Relaxed crystal structures

SiAs2O5 (P-421m), relaxed in r2SCAN+rVV10:
{"group": "P-42_1m", "cell": {"a": 6.705, "c": 5.772}, "sites": [["Si", "2a", 0, 0, 0], ["As", "4e", 0.1756, 0.3244, 0.3517], ["O", "2c", 0, 0.5, 0.4591], ["O", "8f", 0.0142, 0.2018, 0.1539]]}

AsO2F (C2/m), relaxed in r2SCAN:
{"group": "C2/m", "cell": {"a": 4.888, "b": 8.323, "c": 5.037, "beta": 91.29}, "sites": [["As", "4g", 0, 0.3099, 0], ["F", "4i", 0.3801, 0, 0.1966], ["O", "8j", 0.3013, 0.3183, 0.2046]]}

LuAsO3 (R-3), relaxed in r2SCAN+rVV10:
{"group": "R-3", "cell": {"a": 5.364, "c": 18.548}, "sites": [["As", "6c", 0, 0, 0.1063], ["Lu", "6c", 0, 0, 0.3306], ["O", "18f", 0.298, -0.0054, 0.0624]]}

As3O4F (P1), relaxed in r2SCAN+rVV10:
{"group": "P1", "cell": {"a": 4.473, "b": 7.082, "c": 4.394, "alpha": 104.54, "beta": 92.63, "gamma": 106.91}, "sites": [["As", "1a", 0.085, 0.133, 0.141], ["As", "1a", 0.4228, 0.8093, 0.8122], ["As", "1a", 0.6762, 0.4582, -0.0477], ["O", "1a", 0.3135, -0.0336, 0.1521], ["O", "1a", 0.8002, 0.9774, 0.7979], ["O", "1a", 0.3062, 0.2676, 0.882], ["O", "1a", 0.5577, 0.6789, 0.072], ["F", "1a", 0.6535, 0.4523, 0.5372]]}

AlAsO3 (P-31m), relaxed in r2SCAN+rVV10:
{"group": "P-31m", "cell": {"a": 4.746, "c": 7.944}, "sites": [["As", "2e", 0, 0, 0.2357], ["Al", "2c", "1/3", "2/3", 0], ["O", "6k", 0.3374, 0, 0.1308]]}
